Relaxed structures: Fm-3m LaSe(100) on R-3m Sb(0001)

5 cells of LaSe(100) on 6 of Sb(0001), with [011] along [1-210]; the film is strained by +4.6% and +0.7% in the plane and −0.8% along its normal. The learned potential PET-MAD placed the film on the substrate, for up to three pairs of terminations. DFT then relaxed up to 6 Å on each side of the interface, with the rest of the substrate held and the rest of the film rigid, and the same atoms of each slab alone.

The interface (20 La, 48 Sb and 20 Se atoms), relaxed in r2SCAN+rVV10:
88
Lattice="4.3296 0 0 0 22.4975 0 0 0 38.4" pbc="T T F"
Sb 0.001 0.005 6.695
Sb 2.166 3.755 6.695
Sb 0.001 7.504 6.695
Sb 2.166 11.254 6.695
Sb 0.001 15.004 6.695
Sb 2.166 18.753 6.695
Sb 2.168 1.255 8.196
Sb 0.003 5.004 8.196
Sb 2.168 8.754 8.196
Sb 0.003 12.503 8.196
Sb 2.168 16.253 8.196
Sb 0.003 20.003 8.196
Sb 0.005 2.503 10.516
Sb 2.17 6.253 10.516
Sb 0.005 10.002 10.516
Sb 2.17 13.752 10.516
Sb 0.005 17.502 10.516
Sb 2.17 21.251 10.516
Sb 0 0 12.005
Sb 2.165 3.75 12.005
Sb 0 7.499 12.005
Sb 2.165 11.249 12.005
Sb 0 14.998 12.005
Sb 2.165 18.748 12.005
Sb 2.165 1.25 14.267
Sb 0 5 14.267
Sb 2.165 8.749 14.267
Sb 0 12.499 14.267
Sb 2.165 16.248 14.267
Sb 0 19.998 14.267
Sb 4.329 2.533 15.759
Sb 2.164 6.266 15.768
Sb 2.164 13.765 15.761
Sb 4.329 17.551 15.841
Sb 2.165 21.261 15.776
Sb 4.329 9.971 15.865
Sb 0 0.068 17.872
Sb 2.164 3.663 17.928
Sb 0.001 7.329 17.983
Sb 0.002 14.989 17.989
Sb 2.167 11.168 18.111
Sb 2.165 18.847 18.085
Sb 2.165 1.198 19.436
Sb 2.166 8.612 19.416
Sb 2.166 16.284 19.428
Sb 4.328 4.693 19.643
Sb 0 12.607 19.633
Sb 4.328 20.335 19.605
La 2.168 3.407 22.156
La 2.167 21.344 22.314
La 2.169 12.377 22.368
Se 0.003 1.092 22.599
La 2.169 7.914 22.63
Se 0.004 10.117 22.594
Se 0.005 5.742 22.734
Se 0.004 14.637 22.651
La 2.169 16.811 22.659
Se 0.004 19.01 22.698
Se 2.169 3.367 25.4
Se 2.169 21.373 25.446
Se 2.169 12.375 25.472
La 0.004 1.13 25.613
Se 2.169 7.878 25.603
La 0.004 10.135 25.64
Se 2.169 16.864 25.616
La 0.004 5.606 25.674
La 0.004 14.602 25.66
La 0.004 19.132 25.671
Se 0.004 1.122 28.602
La 2.17 3.373 28.634
Se 0.004 5.622 28.602
La 2.17 7.872 28.634
Se 0.004 10.121 28.602
La 2.17 12.372 28.634
Se 0.004 14.621 28.602
La 2.17 16.871 28.634
Se 0.004 19.12 28.602
La 2.17 21.371 28.634
La 0.004 1.122 31.477
La 0.004 5.622 31.477
La 0.004 10.122 31.477
La 0.004 14.621 31.477
La 0.004 19.121 31.477
Se 2.172 3.371 31.748
Se 2.172 7.87 31.748
Se 2.172 12.37 31.748
Se 2.172 16.869 31.748
Se 2.172 21.369 31.748

The strained slab of Fm-3m LaSe(100) alone (20 La and 20 Se atoms), relaxed in r2SCAN+rVV10:
40
Lattice="4.3296 0 0 0 22.4975 0 0 0 22.4" pbc="T T F"
Se 0.008 1.137 6.539
Se 0.008 5.637 6.541
Se 0.008 10.136 6.54
Se 0.008 14.636 6.54
Se 0.008 19.135 6.54
La 2.172 3.387 6.833
La 2.172 7.887 6.833
La 2.172 12.386 6.833
La 2.172 16.885 6.833
La 2.172 21.386 6.833
La 0.007 1.136 9.666
Se 2.172 3.386 9.717
La 0.007 5.636 9.668
Se 2.172 7.886 9.717
La 0.007 10.137 9.667
Se 2.172 12.386 9.718
La 0.007 14.634 9.667
Se 2.172 16.885 9.717
La 0.007 19.136 9.667
Se 2.172 21.385 9.717
Se 0.007 1.136 12.683
La 2.173 3.386 12.715
Se 0.007 5.635 12.683
La 2.173 7.886 12.715
Se 0.007 10.135 12.683
La 2.173 12.385 12.715
Se 0.007 14.634 12.683
La 2.173 16.885 12.715
Se 0.007 19.134 12.683
La 2.173 21.384 12.715
La 0.007 1.136 15.557
La 0.007 5.636 15.557
La 0.007 10.135 15.557
La 0.007 14.635 15.557
La 0.007 19.134 15.557
Se 2.175 3.384 15.828
Se 2.175 7.884 15.828
Se 2.175 12.383 15.828
Se 2.175 16.883 15.828
Se 2.175 21.382 15.828
